Relaxed structures: Fd-3m Si(111) on P63mc ZnO(0001)A

3 cells of Si(111) on 4 of ZnO(0001)A, with [11-2] along [11-20]; the film is strained by −2.8% and −2.8% in the plane and +1.5% along its normal. The learned potential PET-MAD placed the film on the substrate, for up to three pairs of terminations. DFT then relaxed up to 6 Å on each side of the interface, with the rest of the substrate held and the rest of the film rigid, and the same atoms of each slab alone.

The interface (H3O36Si48Zn36), relaxed in r2SCAN+rVV10:
123
Lattice="6.4641 0 0 -3.232 5.5981 0 0 0 64" pbc="T T F"
O 1.612 0.902 7.671
O -0.032 3.749 7.677
O 3.259 3.75 7.675
Zn 2.99 2.005 8.25
Zn 1.613 4.393 8.243
Zn -1.618 4.667 8.181
Zn 0.236 2.005 8.253
O -0.012 1.861 10.193
O 3.242 1.861 10.189
O -1.617 4.666 10.229
O 1.615 4.678 10.186
Zn 1.615 0.912 10.829
Zn 4.846 0.931 10.832
Zn -0.019 3.743 10.828
Zn 3.249 3.742 10.827
O 1.616 0.933 12.798
O 4.848 0.933 12.798
O 0 3.732 12.798
O 3.232 3.732 12.798
Zn 0 1.866 13.424
Zn 3.232 1.866 13.424
Zn -1.616 4.665 13.424
Zn 1.616 4.665 13.424
O 0 1.866 15.399
O 3.232 1.866 15.399
O -1.616 4.665 15.399
O 1.616 4.665 15.399
Zn 1.616 0.933 16.025
Zn 4.848 0.933 16.025
Zn 0 3.732 16.025
Zn 3.232 3.732 16.025
O 1.616 0.933 18
O 4.848 0.933 18
O 0 3.732 18
O 3.232 3.732 18
Zn 0 1.866 18.626
Zn 3.232 1.866 18.626
Zn -1.616 4.665 18.626
Zn 1.616 4.665 18.626
O 0 1.866 20.601
O 3.232 1.866 20.601
O -1.616 4.665 20.601
O 1.616 4.665 20.601
Zn 1.616 0.933 21.227
Zn 4.848 0.933 21.227
Zn 0 3.732 21.227
Zn 3.232 3.732 21.227
O 1.616 0.933 23.202
O 4.848 0.933 23.202
O 0 3.732 23.202
O 3.232 3.732 23.202
Zn 0 1.866 23.827
Zn 3.232 1.866 23.827
Zn -1.616 4.665 23.827
Zn 1.616 4.665 23.827
O 0.008 1.874 25.804
O 3.218 1.876 25.805
O -1.619 4.595 25.766
O 1.616 4.71 25.796
Zn 1.613 0.865 26.338
Zn 0.022 3.753 26.444
Zn 4.844 0.966 26.461
Zn 3.207 3.753 26.453
O 1.609 0.683 28.273
O 0.074 3.76 28.404
O 3.158 3.759 28.418
O 4.839 1.067 28.455
Zn 0.131 1.851 28.899
Zn 3.077 1.852 28.903
Zn -1.612 4.5 29.157
Zn 1.611 4.752 29.212
O 1.585 2.244 30.297
Si 4.842 0.059 31.591
Si -1.604 3.948 31.588
Si 1.603 2.073 31.903
Si 0.498 0.128 32.638
Si 3.868 2.019 32.556
Si 0.469 3.964 32.719
Si 3.779 2.034 34.919
Si 0.518 0.167 34.973
Si 0.51 3.911 35.029
Si 2.676 0.201 35.832
Si -0.557 2.03 35.841
Si 2.691 3.888 35.824
Si 2.678 0.174 38.178
Si -0.554 2.04 38.178
Si 2.678 3.906 38.178
Si 4.833 0.174 39.01
Si 1.601 2.04 39.01
Si -1.631 3.906 39.01
Si 4.833 0.174 41.361
Si 1.601 2.04 41.361
Si -1.631 3.906 41.361
Si 0.523 0.174 42.193
Si 3.755 2.04 42.193
Si 0.523 3.906 42.193
Si 0.524 0.174 44.543
Si 3.756 2.04 44.543
Si 0.524 3.906 44.543
Si 2.678 0.174 45.376
Si -0.554 2.04 45.376
Si 2.678 3.906 45.376
Si 2.678 0.174 47.726
Si -0.554 2.04 47.726
Si 2.678 3.906 47.726
Si 4.833 0.174 48.558
Si 1.601 2.04 48.558
Si -1.631 3.906 48.558
Si 4.838 0.175 50.903
Si 1.607 2.041 50.903
Si -1.626 3.907 50.903
Si 0.529 0.177 51.733
Si 3.761 2.043 51.733
Si 0.529 3.909 51.733
Si 0.534 0.182 54.077
Si 3.766 2.048 54.077
Si 0.534 3.914 54.077
Si 2.689 0.182 54.882
Si -0.543 2.048 54.882
Si 2.689 3.914 54.882
H 2.693 0.183 56.377
H -0.539 2.049 56.377
H 2.693 3.915 56.377

The strained slab of Fd-3m Si(111) alone (H3Si48), relaxed in r2SCAN+rVV10:
51
Lattice="6.4641 0 0 -3.232 5.5981 0 0 0 38.4" pbc="T T F"
Si -1.638 3.906 6.614
Si 4.827 0.175 7.611
Si 1.595 2.041 7.611
Si 0.619 0.002 7.902
Si 3.85 2.215 7.904
Si 0.317 3.907 7.898
Si 0.529 0.163 10.286
Si 3.762 2.053 10.286
Si 0.509 3.907 10.283
Si 2.684 0.185 11.119
Si -0.548 2.031 11.119
Si 2.665 3.907 11.119
Si 2.677 0.173 13.467
Si -0.555 2.039 13.467
Si 2.677 3.905 13.467
Si 4.831 0.173 14.3
Si 1.599 2.039 14.3
Si -1.633 3.905 14.3
Si 4.832 0.173 16.65
Si 1.6 2.039 16.65
Si -1.632 3.905 16.65
Si 0.522 0.173 17.483
Si 3.754 2.039 17.483
Si 0.522 3.905 17.483
Si 0.522 0.173 19.833
Si 3.754 2.039 19.833
Si 0.522 3.905 19.833
Si 2.677 0.173 20.665
Si -0.555 2.039 20.665
Si 2.677 3.905 20.665
Si 2.677 0.173 23.016
Si -0.555 2.039 23.016
Si 2.677 3.905 23.016
Si 4.831 0.173 23.848
Si 1.599 2.039 23.848
Si -1.633 3.905 23.848
Si 4.837 0.174 26.192
Si 1.605 2.04 26.192
Si -1.627 3.906 26.192
Si 0.528 0.176 27.023
Si 3.76 2.042 27.023
Si 0.528 3.908 27.023
Si 0.533 0.182 29.366
Si 3.765 2.048 29.366
Si 0.533 3.914 29.366
Si 2.688 0.181 30.172
Si -0.544 2.047 30.172
Si 2.688 3.913 30.172
H 2.692 0.182 31.667
H -0.54 2.048 31.667
H 2.691 3.914 31.667

The interface (H3O36Si48Zn36), relaxed in r2SCAN+rVV10:
123
Lattice="6.4641 0 0 -3.232 5.5981 0 0 0 64" pbc="T T F"
Zn -1.612 2.805 7.249
O 4.848 1.049 8.082
O -0.094 3.686 8.084
O 3.323 3.683 8.085
O 1.618 0.936 8.165
Zn 1.617 4.669 8.486
Zn 0.112 1.801 8.858
Zn 3.119 1.805 8.856
Zn -1.618 4.797 8.861
O 1.617 4.664 10.561
O -0.005 1.868 10.802
O 3.227 1.868 10.803
O -1.617 4.663 10.804
Zn 1.614 0.933 11.395
Zn 4.846 0.889 11.351
Zn 0.038 3.752 11.353
Zn 3.193 3.752 11.353
O 1.616 0.933 13.338
O 4.848 0.933 13.338
O 0 3.732 13.338
O 3.232 3.732 13.338
Zn 0 1.866 13.963
Zn 3.232 1.866 13.963
Zn -1.616 4.665 13.963
Zn 1.616 4.665 13.963
O 0 1.866 15.938
O 3.232 1.866 15.938
O -1.616 4.665 15.938
O 1.616 4.665 15.938
Zn 1.616 0.933 16.564
Zn 4.848 0.933 16.564
Zn 0 3.732 16.564
Zn 3.232 3.732 16.564
O 1.616 0.933 18.54
O 4.848 0.933 18.54
O 0 3.732 18.54
O 3.232 3.732 18.54
Zn 0 1.866 19.165
Zn 3.232 1.866 19.165
Zn -1.616 4.665 19.165
Zn 1.616 4.665 19.165
O 0 1.866 21.14
O 3.232 1.866 21.14
O -1.616 4.665 21.14
O 1.616 4.665 21.14
Zn 1.616 0.933 21.766
Zn 4.848 0.933 21.766
Zn 0 3.732 21.766
Zn 3.232 3.732 21.766
O 1.616 0.933 23.741
O 4.848 0.933 23.741
O 0 3.732 23.741
O 3.232 3.732 23.741
Zn 0 1.866 24.367
Zn 3.232 1.866 24.367
Zn -1.616 4.665 24.367
Zn 1.616 4.665 24.367
O 0.013 1.881 26.342
O 3.236 1.861 26.349
O 1.606 4.645 26.343
O -1.673 4.694 26.321
Zn 4.866 0.922 26.643
Zn -0.063 3.767 27.03
Zn 1.603 0.927 27.067
Zn 3.226 3.743 27.07
O -0.178 3.815 28.898
O 1.759 1.02 28.983
O 3.216 3.555 28.983
Zn 3.491 1.712 29.502
Zn -1.708 4.708 29.704
Zn 1.245 2.987 29.764
O 4.803 0.962 30.556
Si 1.52 2.844 32.123
Si -1.715 4.711 32.094
Si 4.776 0.966 32.166
Si 0.49 0.981 33.069
Si 3.675 2.878 33.059
Si 0.425 4.697 33.065
Si 0.424 0.97 35.401
Si 3.664 2.831 35.393
Si 0.432 4.708 35.398
Si 2.583 0.974 36.256
Si -0.646 2.842 36.256
Si 2.587 4.701 36.255
Si 2.585 0.972 38.602
Si -0.647 2.838 38.602
Si 2.585 4.704 38.602
Si 4.739 0.972 39.434
Si 1.507 2.838 39.434
Si -1.725 4.705 39.434
Si 4.74 0.972 41.784
Si 1.508 2.838 41.784
Si -1.724 4.704 41.784
Si 0.43 0.972 42.617
Si 3.662 2.838 42.617
Si 0.43 4.705 42.617
Si 0.43 0.972 44.967
Si 3.662 2.838 44.967
Si 0.43 4.704 44.967
Si 2.585 0.972 45.799
Si -0.647 2.838 45.799
Si 2.585 4.705 45.799
Si 2.585 0.972 48.15
Si -0.647 2.838 48.15
Si 2.585 4.704 48.15
Si 4.739 0.972 48.982
Si 1.507 2.838 48.982
Si -1.725 4.705 48.982
Si 4.745 0.973 51.326
Si 1.513 2.839 51.326
Si -1.719 4.705 51.326
Si 0.436 0.975 52.157
Si 3.668 2.841 52.157
Si 0.436 4.707 52.157
Si 0.441 0.981 54.5
Si 3.673 2.847 54.5
Si 0.441 4.713 54.5
Si 2.596 0.981 55.306
Si -0.636 2.847 55.306
Si 2.596 4.713 55.306
H 2.599 0.981 56.801
H -0.632 2.847 56.801
H 2.599 4.713 56.801
